Relaxed crystal structures

Mo4B (P4/nbm), relaxed in r2SCAN:
{"group": "P4/nbm", "origin": 2, "cell": {"a": 5.412, "c": 4.8}, "sites": [["Mo", "8m", 0.0756, 0.9244, 0.2561], ["B", "2a", 0.25, 0.25, 0]]}

Mo4B (Cmcm), relaxed in r2SCAN:
{"group": "Cmcm", "cell": {"a": 3.157, "b": 27.4, "c": 3.13}, "sites": [["B", "4c", 0, 0.4818, 0.25], ["Mo", "4c", 0, 0.0449, 0.25], ["Mo", "4c", 0, 0.3917, 0.25], ["Mo", "4c", 0, 0.1632, 0.25], ["Mo", "4c", 0, 0.2786, 0.25]]}

Mo4B (P-4m2), relaxed in r2SCAN:
{"group": "P-4m2", "cell": {"a": 3.139, "c": 109.576}, "sites": [["Mo", "2g", 0, 0.5, 0.0082], ["B", "2g", 0.5, 0, 0.0146], ["B", "2f", 0.5, 0.5, 0.0239], ["Mo", "2e", 0, 0, 0.0303], ["Mo", "2f", 0.5, 0.5, 0.0467], ["B", "2e", 0, 0, 0.0531], ["B", "2g", 0.5, 0, 0.0624], ["Mo", "2g", 0, 0.5, 0.0688], ["Mo", "2g", 0.5, 0, 0.0852], ["B", "2g", 0, 0.5, 0.0916], ["B", "2e", 0, 0, 0.101], ["Mo", "2f", 0.5, 0.5, 0.1073], ["Mo", "2e", 0, 0, 0.1237], ["B", "2f", 0.5, 0.5, 0.1301], ["B", "2g", 0, 0.5, 0.1393], ["Mo", "2g", 0.5, 0, 0.146], ["Mo", "2g", 0, 0.5, 0.1618], ["Mo", "2g", 0.5, 0, 0.1756], ["Mo", "2g", 0, 0.5, 0.1901], ["Mo", "2g", 0.5, 0, 0.2045], ["Mo", "2g", 0, 0.5, 0.219], ["Mo", "2g", 0.5, 0, 0.2333], ["Mo", "2g", 0, 0.5, 0.2478], ["Mo", "2g", 0.5, 0, 0.2621], ["Mo", "2g", 0, 0.5, 0.2766], ["Mo", "2g", 0.5, 0, 0.291], ["Mo", "2g", 0, 0.5, 0.3054], ["Mo", "2g", 0.5, 0, 0.3198], ["Mo", "2g", 0, 0.5, 0.3342], ["Mo", "2g", 0.5, 0, 0.3486], ["Mo", "2g", 0, 0.5, 0.3631], ["Mo", "2g", 0.5, 0, 0.3775], ["Mo", "2g", 0, 0.5, 0.3919], ["Mo", "2g", 0.5, 0, 0.4063], ["Mo", "2g", 0, 0.5, 0.4207], ["Mo", "2g", 0.5, 0, 0.4351], ["Mo", "2g", 0, 0.5, 0.4495], ["Mo", "2g", 0.5, 0, 0.464], ["Mo", "2g", 0, 0.5, 0.4784], ["Mo", "2g", 0.5, 0, 0.4928]]}

Mo4B (Cmcm), relaxed in r2SCAN:
{"group": "Cmcm", "cell": {"a": 3.16, "b": 9.624, "c": 9.051}, "sites": [["Mo", "4a", 0, 0, 0], ["Mo", "4c", 0, 0.4044, 0.25], ["Mo", "8f", 0, 0.6955, 0.1034], ["B", "4c", 0, 0.0801, 0.25]]}

Mo4B (P4/mmm), relaxed in r2SCAN:
{"group": "P4/mmm", "cell": {"a": 3.145, "c": 7.186}, "sites": [["Mo", "1a", 0, 0, 0], ["B", "1c", 0.5, 0.5, 0], ["Mo", "2h", 0.5, 0.5, 0.2941], ["Mo", "1b", 0, 0, 0.5]]}

Mo4B (P42/mnm), relaxed in r2SCAN:
{"group": "P4_2/mnm", "cell": {"a": 9.268, "c": 3.175}, "sites": [["B", "4f", 0.0684, 0.0684, 0], ["Mo", "8i", 0.335, 0.0202, 0], ["Mo", "4f", 0.3831, 0.3831, 0], ["Mo", "4g", 0.3042, 0.6958, 0]]}

Mo4B (P4/mbm), relaxed in r2SCAN:
{"group": "P4/mbm", "cell": {"a": 6.159, "c": 28.664}, "sites": [["Mo", "4g", 0.1713, 0.6713, 0], ["Mo", "4e", 0, 0, 0.0534], ["B", "8k", 0.3877, 0.8877, 0.054], ["Mo", "8k", 0.1721, 0.6721, 0.1077], ["Mo", "4e", 0, 0, 0.1613], ["B", "8k", 0.3938, 0.8938, 0.1628], ["Mo", "8k", 0.1941, 0.6941, 0.2147], ["Mo", "4e", 0, 0, 0.2743], ["Mo", "4f", 0, 0.5, 0.2816], ["Mo", "8k", 0.2482, 0.7482, 0.3323], ["Mo", "4e", 0, 0, 0.3879], ["Mo", "4f", 0, 0.5, 0.389], ["Mo", "8k", 0.2494, 0.7494, 0.444], ["Mo", "2b", 0, 0, 0.5], ["Mo", "2c", 0, 0.5, 0.5]]}

Mo4B (Pmmn), relaxed in r2SCAN:
{"group": "Pmmn", "origin": 1, "cell": {"a": 3.151, "b": 3.129, "c": 109.547}, "sites": [["Mo", "2b", 0, 0.5, 0.0081], ["B", "2b", 0.5, 0, 0.0146], ["B", "2a", 0.5, 0.5, 0.0239], ["Mo", "2a", 0, 0, 0.0304], ["Mo", "2a", 0.5, 0.5, 0.0467], ["B", "2a", 0, 0, 0.0531], ["B", "2b", 0, 0.5, 0.0624], ["Mo", "2b", 0.5, 0, 0.0689], ["Mo", "2b", 0, 0.5, 0.0852], ["B", "2b", 0.5, 0, 0.0917], ["B", "2a", 0.5, 0.5, 0.101], ["Mo", "2a", 0, 0, 0.1074], ["Mo", "2a", 0.5, 0.5, 0.1237], ["B", "2a", 0, 0, 0.1302], ["B", "2b", 0, 0.5, 0.1394], ["Mo", "2b", 0.5, 0, 0.1461], ["Mo", "2b", 0, 0.5, 0.1618], ["Mo", "2b", 0.5, 0, 0.1757], ["Mo", "2b", 0, 0.5, 0.1901], ["Mo", "2b", 0.5, 0, 0.2045], ["Mo", "2b", 0, 0.5, 0.219], ["Mo", "2b", 0.5, 0, 0.2334], ["Mo", "2b", 0, 0.5, 0.2478], ["Mo", "2b", 0.5, 0, 0.2622], ["Mo", "2b", 0, 0.5, 0.2766], ["Mo", "2b", 0.5, 0, 0.291], ["Mo", "2b", 0, 0.5, 0.3054], ["Mo", "2b", 0.5, 0, 0.3198], ["Mo", "2b", 0, 0.5, 0.3342], ["Mo", "2b", 0.5, 0, 0.3487], ["Mo", "2b", 0, 0.5, 0.3631], ["Mo", "2b", 0.5, 0, 0.3775], ["Mo", "2b", 0, 0.5, 0.3919], ["Mo", "2b", 0.5, 0, 0.4063], ["Mo", "2b", 0, 0.5, 0.4207], ["Mo", "2b", 0.5, 0, 0.4351], ["Mo", "2b", 0, 0.5, 0.4495], ["Mo", "2b", 0.5, 0, 0.464], ["Mo", "2b", 0, 0.5, 0.4784], ["Mo", "2b", 0.5, 0, 0.4928]]}

Mo4B (Pmmn), relaxed in r2SCAN:
{"group": "Pmmn", "origin": 2, "cell": {"a": 3.14, "b": 3.14, "c": 54.794}, "sites": [["Mo", "2a", 0.25, 0.25, 0.0144], ["Mo", "2a", 0.25, 0.25, 0.0721], ["Mo", "2a", 0.25, 0.25, 0.1297], ["Mo", "2a", 0.25, 0.25, 0.1874], ["Mo", "2a", 0.25, 0.25, 0.2451], ["Mo", "2a", 0.25, 0.25, 0.3028], ["Mo", "2a", 0.25, 0.25, 0.3619], ["Mo", "2a", 0.25, 0.25, 0.4836], ["Mo", "2a", 0.25, 0.25, 0.6696], ["Mo", "2a", 0.25, 0.25, 0.7261], ["Mo", "2a", 0.25, 0.25, 0.7839], ["Mo", "2a", 0.25, 0.25, 0.8415], ["Mo", "2a", 0.25, 0.25, 0.8991], ["Mo", "2a", 0.25, 0.25, 0.9567], ["Mo", "2b", 0.25, 0.75, 0.4067], ["Mo", "2b", 0.25, 0.75, 0.5607], ["B", "2a", 0.25, 0.25, 0.5292], ["B", "2a", 0.25, 0.25, 0.6247], ["B", "2b", 0.25, 0.75, 0.4521], ["B", "2b", 0.25, 0.75, 0.6062]]}
